Relaxed structures: Pnma Li3PO4(100) on Pmc21 ScAlN2(100) [wurtzite (11-20)]

1 cell of Li3PO4(100) on 1 of ScAlN2(100), with [001] along [001]; the film is strained by +1.2% and −2.4% in the plane and +0.8% along its normal. The learned potential PET-MAD placed the film on the substrate, for up to three pairs of terminations. DFT then relaxed up to 6 Å on each side of the interface, with the rest of the substrate held and the rest of the film rigid, and the same atoms of each slab alone.

The interface (12 Al, 24 Li, 24 N, 32 O, 8 P and 12 Sc atoms), relaxed in r2SCAN+rVV10:
112
Lattice="4.9339 0 0 0 5.9155 0 0 0 53.76" pbc="T T F"
N 1.918 2.082 7.212
N 4.385 3.836 7.212
Al 0.166 2.229 7.521
Al 2.633 3.689 7.521
Sc 2.455 1.004 8.829
Sc 4.923 4.914 8.831
N 4.599 1.103 8.916
N 2.132 4.816 8.916
N 1.971 2.114 10.519
N 4.437 3.802 10.518
Al 0.088 2.025 10.571
Al 2.554 3.891 10.57
Sc 2.464 1.038 12.198
N 4.626 1.085 12.198
N 2.159 4.83 12.198
Sc 4.931 4.878 12.198
Al 0.092 2.013 13.859
N 1.97 2.132 13.859
N 4.437 3.784 13.859
Al 2.559 3.903 13.859
Sc 2.464 1.038 15.519
N 4.626 1.085 15.519
N 2.159 4.83 15.519
Sc 4.931 4.878 15.519
Al 0.092 2.013 17.18
N 1.97 2.132 17.18
N 4.437 3.784 17.18
Al 2.559 3.903 17.18
Sc 2.464 1.038 18.841
N 4.626 1.085 18.841
N 2.159 4.83 18.841
Sc 4.931 4.878 18.841
Al 0.092 2.013 20.502
N 1.97 2.132 20.502
N 4.437 3.784 20.502
Al 2.559 3.903 20.502
N 4.605 0.971 22.002
Sc 2.459 0.938 22.088
N 2.145 4.734 22.257
Sc 4.882 4.785 22.271
Al 0.065 1.764 23.678
N 1.929 1.921 23.818
N 4.403 3.508 23.884
Al 2.521 3.689 23.871
N 4.496 0.475 24.913
Sc 2.537 0.647 25.285
N 2.113 4.504 25.624
Sc 4.846 4.561 25.556
Li 1.974 2.924 27.12
O 2.835 1.14 27.535
O 0.085 2.401 27.506
Li 1.926 5.355 27.49
O 0.042 5.706 27.703
P 4.323 1.147 28.047
Li 0.008 3.998 28.598
O 2.035 4.005 28.711
O 4.274 1.218 29.612
Li 2.366 1.183 29.943
P 2.46 4.087 30.173
O 3.997 4.106 30.27
O 1.894 5.382 30.815
Li 4.871 2.578 30.915
O 1.898 2.837 30.899
Li 4.86 5.663 30.863
Li 2.401 2.594 32.706
Li 2.401 5.575 32.705
O 4.379 2.387 32.767
O 4.375 5.787 32.766
O 1.491 1.126 33.506
P 4.883 1.128 33.507
Li 4.348 4.087 33.667
O 2.351 4.085 33.925
O 4.359 1.128 34.952
Li 2.362 1.127 35.209
O 0.285 4.087 35.371
P 1.827 4.085 35.37
O 2.331 2.826 36.11
O 2.335 5.343 36.11
Li 4.309 2.619 36.171
Li 4.309 5.553 36.173
O 4.8 2.386 38.014
Li 1.842 2.597 37.953
Li 1.842 5.574 37.95
O 4.799 5.785 38.012
O 2.752 1.128 38.752
P 4.294 1.128 38.753
Li 4.829 4.086 38.914
O 1.892 4.086 39.172
O 4.817 1.127 40.198
Li 1.881 1.129 40.455
P 2.415 4.086 40.617
O 3.958 4.085 40.617
Li 4.868 2.618 41.416
O 1.909 2.828 41.358
O 1.911 5.345 41.356
Li 4.868 5.552 41.419
O 4.373 2.383 43.242
Li 2.398 2.602 43.197
Li 2.396 5.564 43.197
O 4.369 5.791 43.243
O 1.493 1.125 43.977
P 4.888 1.128 43.974
Li 4.356 4.086 44.128
O 2.334 4.082 44.402
O 4.369 1.13 45.43
Li 2.304 1.127 45.72
O 0.282 4.088 45.871
P 1.841 4.085 45.875
Li 4.229 2.653 46.49
Li 4.234 5.523 46.495
O 2.342 2.819 46.582
O 2.349 5.349 46.581

The strained slab of Pnma Li3PO4(100) alone (24 Li, 32 O and 8 P atoms), relaxed in r2SCAN+rVV10:
64
Lattice="4.9339 0 0 0 5.9155 0 0 0 33.6" pbc="T T F"
O 4.814 2.376 7.272
Li 1.756 2.552 7.345
Li 1.756 5.591 7.345
O 4.814 5.767 7.272
O 2.742 1.113 7.97
P 4.302 1.113 7.976
Li 4.745 4.071 8.12
O 1.907 4.071 8.415
O 4.785 1.115 9.452
Li 1.882 1.114 9.713
P 2.416 4.072 9.873
O 3.957 4.072 9.876
O 1.898 2.817 10.606
O 1.896 5.325 10.605
Li 4.853 2.596 10.655
Li 4.852 5.549 10.656
Li 2.393 2.582 12.445
Li 2.392 5.563 12.443
O 4.37 2.375 12.505
O 4.365 5.774 12.504
O 1.482 1.114 13.244
P 4.873 1.116 13.245
Li 4.339 4.074 13.406
O 2.342 4.073 13.663
O 4.35 1.116 14.69
Li 2.353 1.115 14.948
O 0.276 4.075 15.109
P 1.818 4.073 15.108
O 2.322 2.814 15.848
O 2.326 5.33 15.848
Li 4.3 2.607 15.909
Li 4.3 5.541 15.911
Li 1.833 2.585 17.691
Li 1.833 5.562 17.688
O 4.791 2.374 17.752
O 4.79 5.773 17.75
O 2.743 1.116 18.49
P 4.285 1.116 18.491
Li 4.82 4.074 18.652
O 1.883 4.074 18.91
O 4.808 1.115 19.936
Li 1.872 1.117 20.194
P 2.406 4.074 20.355
O 3.949 4.073 20.355
O 1.899 2.816 21.096
O 1.902 5.333 21.094
Li 4.859 2.606 21.154
Li 4.859 5.54 21.157
Li 2.389 2.59 22.936
Li 2.387 5.552 22.935
O 4.364 2.371 22.98
O 4.359 5.779 22.981
O 1.484 1.113 23.715
P 4.879 1.116 23.713
Li 4.347 4.074 23.866
O 2.325 4.07 24.14
O 4.36 1.118 25.168
Li 2.296 1.115 25.458
O 0.273 4.076 25.609
P 1.832 4.073 25.613
Li 4.22 2.641 26.228
Li 4.226 5.511 26.233
O 2.333 2.807 26.32
O 2.34 5.337 26.319

The interface (12 Al, 24 Li, 24 N, 32 O, 8 P and 12 Sc atoms), relaxed in r2SCAN+rVV10:
112
Lattice="4.9339 0 0 0 5.9155 0 0 0 53.76" pbc="T T F"
Sc 2.434 1.011 7.24
Sc 4.901 4.91 7.241
N 4.542 0.983 7.375
N 2.078 4.938 7.375
Al 0.052 1.985 8.919
N 1.951 2.125 8.877
N 4.422 3.794 8.877
Al 2.521 3.933 8.919
Sc 2.454 1.039 10.58
N 4.621 1.086 10.606
N 2.154 4.832 10.606
Sc 4.924 4.878 10.582
Al 0.092 2.013 12.244
N 1.97 2.132 12.244
N 4.437 3.784 12.244
Al 2.559 3.903 12.244
Sc 2.464 1.038 13.905
N 4.626 1.085 13.905
N 2.159 4.83 13.905
Sc 4.931 4.878 13.905
Al 0.092 2.013 15.566
N 1.97 2.132 15.566
N 4.437 3.784 15.566
Al 2.559 3.903 15.566
Sc 2.464 1.038 17.227
N 4.626 1.085 17.227
N 2.159 4.83 17.227
Sc 4.931 4.878 17.227
Al 0.092 2.013 18.887
N 1.97 2.132 18.887
N 4.437 3.784 18.887
Al 2.559 3.903 18.887
Sc 2.464 1.038 20.548
N 4.626 1.085 20.548
N 2.159 4.83 20.548
Sc 4.931 4.878 20.548
Al 0.098 2.037 22.133
N 1.974 2.128 22.203
N 4.45 3.812 22.235
Al 2.557 3.904 22.23
N 4.584 1.088 23.743
Sc 2.457 1.011 23.899
N 2.15 4.82 23.911
Sc 4.926 4.927 23.913
Al 0.174 2.259 25.037
N 1.882 2.113 25.474
Al 2.616 3.793 25.513
N 4.44 3.819 25.538
O 2.343 4.257 27.332
Li 0.344 3.838 27.364
Li 0.668 0.855 27.573
O 2.533 0.786 27.726
O 4.52 5.284 28.254
P 2.984 5.377 28.264
Li 2.426 2.493 28.364
O 0.417 2.39 28.65
O 2.452 5.136 29.687
Li 0.459 5.217 29.95
O 3.296 2.301 30.111
P 4.837 2.313 30.101
O 0.429 1.037 30.8
Li 2.403 0.803 30.871
O 0.416 3.541 30.884
Li 2.384 3.724 30.938
O 2.882 0.621 32.748
Li 4.859 0.828 32.688
Li 4.86 3.809 32.686
O 2.886 4.02 32.747
O 0.836 5.275 33.487
P 2.378 5.277 33.488
Li 2.913 2.32 33.648
O 4.91 2.318 33.906
O 2.902 5.277 34.933
Li 4.898 5.276 35.191
P 0.5 2.318 35.351
O 2.042 2.32 35.352
O 4.93 1.059 36.091
O 4.926 3.576 36.091
Li 2.952 0.853 36.152
Li 2.952 3.786 36.154
Li 0.485 0.831 37.934
Li 0.485 3.808 37.931
O 2.461 0.619 37.995
O 2.462 4.019 37.993
P 2.967 5.277 38.734
O 4.509 5.277 38.733
Li 2.432 2.32 38.895
O 0.435 2.319 39.153
O 2.443 5.276 40.179
Li 0.446 5.278 40.436
O 3.303 2.318 40.598
P 4.846 2.319 40.598
O 0.418 1.062 41.339
O 0.416 3.578 41.337
Li 2.393 0.852 41.397
Li 2.393 3.785 41.4
O 2.888 0.616 43.223
Li 4.863 0.836 43.178
Li 4.865 3.798 43.178
O 2.892 4.024 43.224
O 0.834 5.274 43.958
P 2.373 5.277 43.955
Li 2.905 2.32 44.109
O 4.927 2.316 44.383
O 2.891 5.279 45.411
Li 0.022 5.276 45.701
P 0.486 2.318 45.856
O 2.045 2.322 45.852
Li 3.031 0.887 46.471
Li 3.026 3.756 46.476
O 4.919 1.053 46.563
O 4.912 3.582 46.562
